Relaxed structures from a DFT study of an N dangling bond (backed by two Si) near the interface of SiO2 on Si3N4 (model 2)

They can include metastable forms and reference structures, such as a clean host or a free molecule. Learned potentials proposed many of the starting structures, and made any amorphous part.

A periodic cell (H17N81O72Si94), relaxed in r2SCAN:
264
Lattice="11.3 0 0 0 11.3 0 -0.2279 0.9257 25.4412" pbc="T T T"
Si 1.506 0.643 0.138
O 9.856 2.119 0.08
O 3.089 3.372 0.107
O 10.483 9.237 0.115
H 2.418 9.149 0.68
N 7.194 5.21 0.76
N 2.075 5.802 0.843
O 10.657 6.528 0.801
Si 8.703 1.279 0.892
O 2.897 0.924 0.971
H 7.644 9.027 0.975
H 2.612 6.618 1.119
N 0.315 0.14 1.235
N 6.981 8.313 1.233
N 7.342 2.351 1.335
Si 0.22 9.686 1.295
Si 3.083 2.47 1.46
N 1.824 9.085 1.499
N 9.588 4.213 1.557
Si 7.312 6.645 1.654
Si 7.868 3.964 1.78
H 5.665 0.44 1.895
N 1.56 3.003 2.206
Si 1.722 4.817 2.205
Si 10.18 5.745 2.169
Si 6.002 1.792 2.38
N 9.205 0.833 2.5
N 4.476 2.728 2.475
N 5.902 6.676 2.577
Si 5.878 8.359 2.557
Si 10.793 0.182 2.767
N 8.747 6.54 2.758
N 10.79 9.758 2.832
N 4.309 8.899 2.929
N 0.362 5.56 3.034
H 5.308 6.006 3.021
Si 2.671 9.307 3.005
H 10.118 9.12 3.229
H 2.699 0.375 3.253
N 7.465 4.29 3.464
N 2.757 4.893 3.569
N 2.812 10.854 3.822
Si 1.094 2.45 3.879
Si 3.787 3.525 3.924
Si 8.448 1.237 3.999
N 6.785 1.758 3.956
N 0.264 0.941 4.104
N 6.462 8.956 4.122
Si 8.159 5.699 4.16
N 1.947 8.283 4.187
H 0.982 8.58 4.326
Si 1.211 5.086 4.484
N 2.654 2.412 4.586
Si 4.798 8.808 4.611
Si 6.7 3.356 4.709
N 0.341 3.64 4.894
N 9.176 2.453 5.044
N 5.041 3.773 5.06
N 9.559 5.468 5.198
N 7.017 6.433 5.239
N 4.243 7.22 5.196
N 8.833 11.272 5.188
Si 7.305 8.142 5.351
Si 2.583 7.426 5.506
N 8.989 8.249 5.535
Si 3.334 11.147 5.457
Si 10.071 3.849 5.608
Si 0.409 0.275 5.775
N 1.751 5.918 5.809
N 4.236 9.789 5.868
N 11.19 9.911 5.928
Si 9.446 9.853 5.962
N 4.265 1.119 6.207
Si 2.829 2.039 6.237
Si 5.526 6.716 6.155
N 1.96 0.511 6.343
Si 9.198 1.278 6.288
N 7.347 3.81 6.262
Si 9.561 6.79 6.38
N 6.239 8.236 6.727
Si 4.85 3.873 6.819
N 10.756 1.168 6.917
N 2.06 8.037 7.068
Si 0.515 8.818 7.144
N 3.176 3.487 7.154
N 11.007 7.222 7.161
Si 5.314 9.589 7.236
N 5.453 5.468 7.307
Si 1.255 6.464 7.329
N 10.169 3.82 7.418
Si 7.205 5.191 7.352
N 8.785 10.044 7.536
N 6.126 11.072 7.5
N 8.192 1.452 7.641
Si 5.02 1.078 7.724
Si 7.287 2.862 7.735
N 8.578 6.188 7.656
N 5.617 2.662 7.827
Si 10.831 2.379 8.132
Si 7.685 11.178 8.136
H 9.052 9.337 8.212
N 1.125 2.651 8.634
Si 2.358 3.804 8.611
Si 9.271 4.845 8.574
N 0.121 9.537 8.614
H 11.123 10.502 8.569
N 7.703 4.152 8.749
N 1.81 5.486 8.671
N 4.61 9.372 8.743
H 4.134 8.481 8.942
N 4.26 0.81 9.294
H 7.691 11.024 9.56
N 10.356 1.911 9.828
N 10.09 5.255 10.02
Si 4.488 10.531 9.965
N 3.214 3.436 10.141
Si 2.195 6.411 10.066
N 3.685 7.278 10.06
Si 0.716 2.168 10.243
Si 0.014 8.838 10.159
H 4.566 6.839 10.295
N 1.348 7.842 10.418
Si 3.566 1.781 10.526
N 9.744 8.125 10.595
H 7.057 8.427 10.595
N 1.942 1.157 10.806
N 3.069 10.078 10.936
Si 9.629 6.518 11.066
Si 2.885 8.409 11.113
N 7.837 1.583 11.237
N 0.215 10.187 11.163
N 5.746 10.721 11.165
N 0.708 3.528 11.254
Si 9.495 1.999 11.375
H 7.228 2.381 11.381
Si 8.261 8.675 11.384
N 8.594 10.347 11.446
Si 2.288 3.985 11.524
Si 10.701 4.518 11.516
N 2.243 5.632 11.597
O 8.051 6.315 11.614
Si 1.705 10.966 11.554
Si 7.278 11.363 11.744
Si 10.134 10.647 12.028
N 4.409 1.623 12.117
N 9.514 3.514 12.189
N 10.716 6.051 12.35
N 10.432 0.997 12.426
O 4.637 5.371 12.418
Si 5.098 11.38 12.606
N 3.241 7.88 12.699
Si 3.261 6.198 12.843
O 2.668 3.398 12.972
O 7.034 3.935 12.957
N 8.165 8.262 13.105
Si 7.802 6.588 13.264
N 1.55 11.224 13.3
Si 5.729 4.764 13.44
H 3.587 8.527 13.391
N 6.633 11.41 13.395
Si 3.916 2.552 13.512
Si 8.572 3.901 13.547
O 4.062 10.526 13.486
N 10.294 10.161 13.672
Si -0.058 11.592 13.822
O 6.366 6.195 13.947
N 8.867 5.504 14.127
Si 10.402 6.288 14.066
O 4.937 3.593 14.257
Si 9.175 9.06 14.278
Si 2.889 11.288 14.322
O 2.889 5.776 14.365
O 3.446 1.491 14.629
O 8.764 2.805 14.737
O 10.085 7.762 14.735
O 0.315 5.699 14.955
Si 6.922 11.007 15.046
O 0.076 0.917 15.28
O 8.165 9.932 15.256
Si 1.815 5.557 15.552
O 5.602 10.321 15.713
O 2.872 10.543 15.75
O 7.137 1.097 15.894
Si 8.277 2.211 16.176
O 1.88 4.054 16.156
Si 4.244 10.141 16.557
O 2.176 6.647 16.696
Si 10.971 0.879 16.852
O 9.425 1.339 16.938
O 4.042 8.587 16.924
O 7.82 3.506 17.071
O 3.041 2.019 17.325
Si 1.795 3.032 17.404
O 9.014 5.951 17.408
O 0.475 2.109 17.501
O 10.671 8.083 17.53
O 0.056 10.712 17.477
Si 2.957 7.661 17.688
O 4.325 11.06 17.882
Si 7.9 4.874 17.958
O 6.411 5.554 18.079
Si 0.245 9.269 18.242
Si 10.111 6.761 18.303
O 1.797 8.678 18.322
Si 3.758 1.14 18.466
O 0.1 5.863 18.74
O 3.944 6.768 18.665
O 1.821 3.872 18.778
O 4.957 2.058 19.046
Si 5.262 5.943 19.188
O 8.482 4.547 19.432
O 2.705 0.828 19.678
Si 0.852 4.777 19.694
O 9.404 7.285 19.674
O 10.855 9.467 19.723
O 4.705 4.564 19.84
O 8.789 2.097 20.106
Si 4.96 3.057 20.322
O 10.942 3.854 20.311
Si 9.339 3.623 20.436
O 6.018 6.746 20.39
Si 9.877 8.505 20.626
O 1.893 5.447 20.741
O 6.442 11.734 20.762
Si 7.489 1.66 20.981
O 6.442 2.927 20.989
Si 2.941 1.143 21.255
O 3.747 2.577 21.322
O 8.532 9.162 21.256
O 10.791 7.941 21.84
O 3.975 11.324 21.841
O 8.936 3.986 21.958
Si 5.915 6.492 21.999
O 1.527 1.105 22.053
Si 2.666 6.027 22.065
Si 5.565 11.291 22.095
O 4.291 6.238 22.209
O 2.117 7.544 22.177
O 8.168 1.287 22.415
O 6.096 9.818 22.363
Si 7.522 9.086 22.542
O 1.116 9.92 22.543
O 6.643 5.172 22.556
O 6.894 7.592 22.747
Si 0.821 8.348 22.665
Si 7.911 4.388 23.144
Si 0.791 11.39 23.112
O 2.13 5.03 23.221
O 5.875 0.897 23.429
O 10.479 11.525 23.372
Si 7.333 1.536 23.787
O 8.376 9.803 23.75
O 7.23 3.134 23.918
O 8.815 5.174 24.248
O 0.578 7.992 24.208
Si 9.351 10.941 24.442
O 1.022 2.815 24.548
Si 1.548 4.363 24.565
O 1.505 11.6 24.564
N 0.129 5.254 25.03
N 8.241 12.185 25.115
H 7.339 6.088 25.263
Si 9.86 4.648 25.43
Si 0.412 6.934 25.388

A periodic cell (H33N162O144Si188, charge +1), relaxed in HSE06:
527
Lattice="11.3 11.3 0 -11.3 11.3 0 -0.2279 0.9257 25.4412" pbc="T T T"
O -1.441 2.134 0.103
O 3.088 3.42 0.146
O -0.817 9.258 0.117
Si -9.785 11.959 0.141
Si 1.514 11.953 0.143
O -1.443 13.418 0.112
O 3.108 14.68 0.136
H -4.825 16.255 0.146
O -0.82 20.553 0.137
H -4.993 5.007 0.363
H -8.869 9.169 0.685
H 2.428 9.212 0.69
N -4.074 5.164 0.758
O -0.641 6.541 0.823
N -4.038 16.412 0.756
O -0.642 17.81 0.817
N 2.07 5.864 0.886
H -3.706 8.98 0.901
Si -2.59 12.552 0.895
Si 8.709 12.582 0.895
N 2.082 17.11 0.863
O -8.389 12.243 0.965
O 2.906 12.221 0.977
N 6.553 7.956 1.126
H 2.615 17.925 1.143
N -4.342 8.271 1.222
N -10.969 11.457 1.245
N 0.326 11.453 1.246
H 2.378 6.752 1.278
Si 0.22 9.706 1.287
Si 0.234 21.008 1.294
N -3.964 13.61 1.354
N 7.339 13.639 1.355
N 1.83 9.101 1.5
Si -8.219 13.778 1.474
Si 3.094 13.76 1.476
N 1.834 20.398 1.5
N -1.721 4.221 1.558
N -1.705 15.495 1.581
Si -3.835 17.847 1.576
Si -4.004 6.611 1.658
Si -3.422 3.946 1.794
H 5.059 6.376 1.804
Si -3.397 15.18 1.809
H -5.666 11.723 1.922
H 5.671 11.726 1.917
N 1.562 2.998 2.22
Si 1.704 4.809 2.203
Si -1.128 5.736 2.168
N 5.862 6.845 2.214
N 1.574 14.291 2.221
Si 1.737 16.1 2.208
Si -1.081 17.004 2.17
Si -5.311 13.069 2.404
Si 6.015 13.081 2.401
N -5.455 6.651 2.528
Si -5.437 8.338 2.545
N -2.091 12.123 2.506
N 9.213 12.136 2.504
N -6.816 14.038 2.478
N 4.487 14.012 2.489
Si 5.838 8.556 2.566
N -2.582 6.5 2.746
N -2.564 17.816 2.727
N -0.491 9.764 2.832
Si -0.499 11.486 2.774
Si 10.803 11.495 2.77
N -0.487 21.075 2.834
N -6.99 8.906 2.933
N 0.35 5.547 3.042
N 4.277 8.93 2.953
Si -8.626 9.312 3.01
Si 2.628 9.346 3.023
N 0.376 16.843 3.045
H 5.346 17.311 3.111
H -1.162 9.127 3.227
H -8.629 11.675 3.275
H 2.681 11.701 3.288
H -1.136 20.433 3.253
N -3.816 4.25 3.49
N -3.827 15.564 3.47
N 2.746 4.887 3.566
N 2.763 16.173 3.577
N -8.487 10.852 3.83
N 2.806 10.872 3.837
Si 1.099 2.45 3.892
Si 1.102 13.746 3.891
Si -7.517 14.828 3.926
Si 3.795 14.807 3.935
Si -2.85 12.521 4.003
Si 8.459 12.534 4.002
N -4.514 13.044 3.968
N 6.79 13.032 3.973
N 0.268 0.945 4.113
N -4.839 8.924 4.104
N 6.471 8.963 4.077
N 0.266 12.243 4.113
Si -3.142 5.667 4.168
N 1.938 8.297 4.19
Si -3.138 16.955 4.169
N 1.951 19.586 4.19
H 0.982 8.605 4.355
H 1 19.911 4.351
Si 1.202 5.072 4.484
Si 1.231 16.367 4.493
Si -6.498 8.798 4.611
Si 4.785 8.791 4.646
N -8.64 13.711 4.591
N 2.657 13.703 4.601
Si -4.599 14.634 4.723
Si 6.713 14.629 4.725
N 0.339 3.632 4.906
N 0.34 14.935 4.9
N -2.134 13.746 5.047
N -2.125 2.441 5.055
N -6.253 15.066 5.057
N 5.052 15.051 5.066
N -4.318 17.757 5.111
N -1.738 5.457 5.197
N -4.283 6.419 5.229
N -7.056 7.212 5.196
N 4.232 7.206 5.161
N -2.462 11.265 5.186
N 8.835 11.263 5.184
N -1.743 16.758 5.181
Si -3.992 8.125 5.336
Si 7.324 8.133 5.311
Si 2.568 7.416 5.497
N -2.309 8.24 5.528
Si -7.964 11.14 5.461
Si 3.325 11.153 5.474
Si 2.586 18.724 5.504
N -2.304 19.541 5.505
Si -1.234 3.837 5.62
Si -1.231 15.13 5.613
N 1.75 5.913 5.8
Si -10.889 11.574 5.776
Si 0.405 11.574 5.78
N 1.757 17.215 5.807
N -7.058 9.783 5.867
N 4.233 9.79 5.874
N -0.109 9.906 5.926
N -0.107 21.204 5.925
Si -1.853 9.844 5.961
Si 9.454 9.852 5.958
Si 5.531 6.689 6.096
Si -5.769 6.707 6.151
N -7.034 12.412 6.21
N 4.261 12.411 6.219
Si -8.467 13.333 6.242
N -9.337 11.808 6.342
Si -2.101 12.566 6.292
Si 9.2 12.564 6.296
Si 2.83 13.339 6.256
N -3.952 15.114 6.266
N 7.351 15.097 6.272
Si -1.744 6.779 6.376
N 1.956 11.811 6.352
Si -1.741 18.081 6.37
N 6.22 8.235 6.638
N -5.059 8.229 6.708
Si -6.446 15.155 6.81
Si 4.865 15.159 6.822
N -0.542 1.155 6.922
N -0.544 12.47 6.915
N -0.29 7.209 7.147
N 2.056 8.028 7.053
Si 0.507 8.802 7.138
N -0.297 18.504 7.146
N 2.05 19.329 7.061
Si 0.507 20.102 7.139
Si -5.979 9.581 7.231
Si 5.323 9.585 7.234
N -8.115 14.781 7.153
N 3.189 14.783 7.16
Si 1.257 6.455 7.325
N -5.837 16.77 7.273
N 5.462 16.759 7.301
Si 1.26 17.756 7.327
N -1.139 3.805 7.422
Si -4.092 5.178 7.357
N -1.143 15.113 7.414
Si -4.11 16.464 7.392
N -2.51 10.046 7.528
N 8.779 10.028 7.521
N -5.168 11.067 7.495
N 6.135 11.064 7.487
N -3.103 12.746 7.643
N 8.198 12.742 7.649
N -2.742 17.475 7.628
N -2.72 6.174 7.651
Si -6.277 12.368 7.726
Si 5.028 12.369 7.729
Si -4.005 14.15 7.733
Si 7.297 14.154 7.744
N 5.627 13.949 7.828
N -5.675 13.955 7.818
Si -0.47 2.369 8.137
Si -3.612 11.17 8.136
Si 7.692 11.167 8.134
Si -0.471 13.676 8.135
H -2.172 9.396 8.225
H -2.144 20.71 8.227
N 1.129 2.643 8.623
Si 2.36 3.795 8.61
Si -2.029 4.836 8.576
N 0.1 9.51 8.605
H -0.115 10.496 8.581
N 1.126 13.949 8.619
Si 2.362 15.1 8.612
Si -2.029 16.141 8.569
N 0.086 20.806 8.605
H -0.103 21.797 8.586
N 1.818 5.48 8.662
N -6.671 9.363 8.742
N 1.815 16.782 8.667
N -3.598 4.149 8.751
N 4.66 9.345 8.75
N -3.6 15.444 8.754
H -7.139 8.473 8.95
H 4.19 8.454 8.964
N -7.032 12.102 9.288
N 4.269 12.091 9.287
H -3.593 11.019 9.561
H 7.704 11.001 9.558
N -0.93 1.909 9.826
N -0.933 13.214 9.821
N -1.21 5.246 10.018
Si -6.797 10.525 9.962
Si 4.51 10.518 9.965
N -1.217 16.551 10.011
Si 2.208 6.403 10.058
N 3.698 7.269 10.053
N -8.082 14.724 10.129
N 3.217 14.72 10.13
Si 2.208 17.706 10.061
N 3.696 18.573 10.053
Si 0.729 2.164 10.238
Si 0.021 8.82 10.158
Si 0.728 13.465 10.234
Si 0.021 20.121 10.162
H 4.565 6.822 10.317
H 4.571 18.132 10.298
N 1.362 7.833 10.405
N 1.362 19.136 10.412
Si -7.729 13.069 10.522
Si 3.571 13.065 10.519
N -1.542 8.114 10.598
H -4.231 8.418 10.59
H 7.07 8.419 10.592
N -1.544 19.416 10.599
N -9.349 12.448 10.796
N 1.949 12.445 10.789
N -8.217 10.072 10.929
N 3.084 10.067 10.923
Si -1.661 6.51 11.068
Si 2.893 8.398 11.104
N 0.231 10.175 11.146
Si -1.665 17.812 11.068
Si 2.896 19.702 11.107
N 0.231 21.48 11.146
N 0.719 3.525 11.244
N -5.539 10.717 11.155
N 5.765 10.715 11.157
N -3.444 12.869 11.239
N 7.858 12.87 11.237
N 0.718 14.827 11.238
Si -3.028 8.661 11.383
N -2.694 10.334 11.433
N 8.607 10.336 11.435
Si -1.788 13.287 11.374
Si 9.514 13.287 11.377
H -4.048 13.666 11.4
H 7.254 13.668 11.392
Si -3.028 19.965 11.385
Si 2.299 3.978 11.513
Si -0.592 4.508 11.51
Si 1.717 10.957 11.545
Si 2.299 15.278 11.513
Si -0.594 15.808 11.505
N 2.258 5.625 11.584
O -3.238 6.32 11.608
Si -9.583 10.96 11.551
N 2.259 16.924 11.585
O -3.242 17.619 11.607
Si -4.008 11.351 11.743
Si 7.294 11.354 11.746
Si -1.152 10.633 12.011
Si -1.151 21.935 12.013
N -6.882 12.911 12.102
N 4.415 12.908 12.1
N -1.768 3.501 12.189
N -1.771 14.801 12.184
N -0.574 6.038 12.342
N -0.576 17.337 12.337
O 4.648 5.376 12.413
N -0.842 12.281 12.405
N 10.456 12.281 12.413
O 4.649 16.672 12.411
Si -6.193 11.371 12.594
Si 5.108 11.37 12.595
N 3.246 7.873 12.688
N 3.251 19.172 12.689
Si 3.269 6.192 12.837
Si 3.273 17.492 12.836
O -4.248 15.245 12.936
O 7.054 15.243 12.938
O 2.689 3.393 12.955
O 2.684 14.688 12.954
N -3.124 8.254 13.098
N -3.123 19.553 13.098
Si -3.484 6.581 13.259
N -9.737 11.212 13.292
N 1.565 11.211 13.287
Si -3.485 17.881 13.259
H -7.698 8.519 13.377
H 3.6 8.521 13.372
N -4.661 11.399 13.384
N 6.639 11.401 13.386
Si -5.556 16.063 13.425
Si 5.745 16.061 13.424
Si -2.715 3.902 13.54
O -7.227 10.517 13.473
O 4.073 10.513 13.47
Si -7.368 13.844 13.494
Si 3.93 13.842 13.492
Si -2.716 15.202 13.537
N -0.995 10.15 13.65
N -0.993 21.446 13.651
Si -0.044 11.575 13.807
Si -0.046 22.873 13.813
O -4.919 6.186 13.937
O -4.919 17.487 13.94
N -2.418 5.502 14.116
Si -0.885 6.286 14.057
N -2.418 16.802 14.113
Si -0.885 17.585 14.054
O -6.342 14.882 14.228
O 4.957 14.879 14.225
Si -2.115 9.054 14.265
Si -8.394 11.283 14.31
Si 2.906 11.28 14.306
Si -2.114 20.353 14.266
O 2.894 5.771 14.355
O 2.897 17.069 14.354
O -7.84 12.787 14.61
O 3.461 12.783 14.607
O -1.204 7.76 14.718
O -2.534 14.114 14.729
O 8.768 14.113 14.732
O -1.203 19.057 14.718
O 0.329 5.706 14.944
O 0.331 17.002 14.937
Si -4.366 11.004 15.038
Si 6.935 11.004 15.039
O -3.123 9.93 15.235
O 8.177 9.929 15.235
O 0.067 0.889 15.272
O 0.07 12.195 15.264
Si 1.825 5.566 15.549
Si 1.825 16.867 15.545
O -5.682 10.324 15.712
O 5.617 10.323 15.711
O -8.407 10.546 15.738
O 2.893 10.541 15.733
O -4.142 12.396 15.875
O 7.159 12.394 15.877
O 1.883 4.072 16.168
Si -3.015 13.518 16.168
Si 8.285 13.518 16.17
O 1.884 15.375 16.169
Si 4.258 10.149 16.552
Si -7.041 10.152 16.555
O 2.192 6.662 16.68
O 2.184 17.969 16.674
Si -0.329 0.875 16.845
Si -0.326 12.176 16.838
O -7.253 8.606 16.937
O 4.05 8.602 16.935
O -1.865 12.653 16.929
O 9.434 12.655 16.935
O -3.476 14.813 17.058
O 7.822 14.814 17.057
Si 1.791 3.046 17.41
O -2.297 5.965 17.413
O -8.251 13.349 17.351
O 3.049 13.351 17.351
Si 1.791 14.347 17.41
O -2.3 17.266 17.42
O 0.489 2.101 17.475
O -0.636 8.087 17.535
O 0.052 10.712 17.47
O 0.489 13.402 17.471
O -0.642 19.388 17.544
O 0.047 22.012 17.481
Si 2.961 7.672 17.683
Si 2.957 18.973 17.68
Si -3.407 4.879 17.948
O -6.968 11.081 17.87
O 4.329 11.079 17.866
Si -3.409 16.177 17.951
O -4.898 5.55 18.068
O -4.9 16.846 18.075
Si 0.242 9.272 18.237
Si 0.239 20.572 18.245
Si -1.207 6.775 18.314
O 1.792 8.68 18.312
Si -1.211 18.075 18.322
O 1.788 19.978 18.314
Si -7.537 12.449 18.474
Si 3.764 12.449 18.471
O 3.945 6.774 18.66
O 3.938 18.068 18.65
O 1.779 3.881 18.785
O 0.076 5.881 18.77
O 1.774 15.18 18.785
O 0.072 17.181 18.779
O -6.337 13.356 19.062
O 4.967 13.351 19.058
Si -6.048 17.236 19.18
Si 5.25 17.237 19.172
O -2.823 4.55 19.416
O -2.827 15.85 19.422
Si 0.824 4.785 19.71
O -1.916 7.314 19.675
O -0.446 9.479 19.716
O -8.58 12.116 19.687
O 2.723 12.116 19.687
Si 0.822 16.083 19.714
O -1.922 18.614 19.683
O -0.446 20.774 19.727
O -6.614 15.862 19.831
O 4.69 15.859 19.819
O -2.536 13.412 20.122
O 8.772 13.411 20.117
O -0.381 3.867 20.332
Si -6.356 14.361 20.328
Si 4.952 14.361 20.32
O -0.384 15.164 20.336
Si -1.984 3.639 20.44
O -5.299 6.729 20.382
Si -1.987 14.937 20.442
O -5.288 18.02 20.392
Si -1.431 8.53 20.62
Si -1.432 19.826 20.631
O 1.873 5.438 20.763
O -4.872 11.758 20.794
O 6.44 11.754 20.794
O 1.87 16.732 20.769
Si -3.831 12.986 21.002
Si 7.479 12.987 21
O -4.883 14.248 21.013
O 6.424 14.244 21.003
O -2.77 9.193 21.256
Si -8.365 12.441 21.262
Si 2.946 12.445 21.259
O -7.571 13.881 21.322
O 3.738 13.885 21.317
O -2.768 20.489 21.275
O -0.518 7.968 21.835
O -0.52 19.26 21.844
O -2.412 4.01 21.946
O -7.329 11.343 21.877
O 3.98 11.346 21.875
Si -5.395 6.501 21.991
O -2.412 15.314 21.951
Si -5.396 17.801 22
Si 2.655 6.034 22.07
Si -5.742 11.32 22.128
Si 5.568 11.325 22.128
O -9.783 12.393 22.054
O 1.531 12.4 22.058
Si 2.657 17.332 22.072
O 4.28 6.252 22.216
O 2.102 7.546 22.182
O 4.279 17.55 22.209
O 2.101 18.843 22.182
O -5.198 9.858 22.409
O 6.102 9.858 22.413
O -3.142 12.618 22.432
O 8.163 12.619 22.431
Si -3.78 9.104 22.538
Si 7.518 9.108 22.553
O 1.117 9.919 22.574
O -4.678 16.506 22.63
O 6.625 16.501 22.598
O 1.111 21.216 22.58
O -4.426 7.62 22.707
Si 0.807 8.349 22.669
O -4.432 18.921 22.728
Si 0.809 19.646 22.672
Si -10.519 11.391 23.122
Si 0.794 11.394 23.116
Si -3.389 4.43 23.165
O 2.142 5.05 23.248
Si -3.388 15.719 23.171
O 2.141 16.352 23.255
O -0.817 11.536 23.375
O -0.828 22.821 23.39
O -5.433 12.238 23.455
O 5.876 12.241 23.455
O -2.915 9.808 23.75
O 8.371 9.798 23.779
Si -3.971 12.865 23.8
Si 7.337 12.876 23.801
O -4.057 14.461 23.957
O 7.245 14.471 23.95
O -2.414 5.183 24.214
O 0.556 7.974 24.206
O -2.424 16.469 24.238
O 0.562 19.266 24.211
Si -1.948 10.947 24.431
Si 9.339 10.946 24.461
O 1.045 2.836 24.561
Si 1.555 4.381 24.583
O -9.803 11.617 24.572
O 1.499 11.61 24.575
O 1.043 14.129 24.564
Si 1.568 15.672 24.589
N 0.148 5.26 25.08
N -3.058 12.187 25.115
N 8.242 12.203 25.121
N 0.149 16.544 25.083
Si -1.445 4.663 25.426
Si 0.405 6.941 25.404
Si -1.433 15.941 25.431
Si 0.423 18.227 25.401
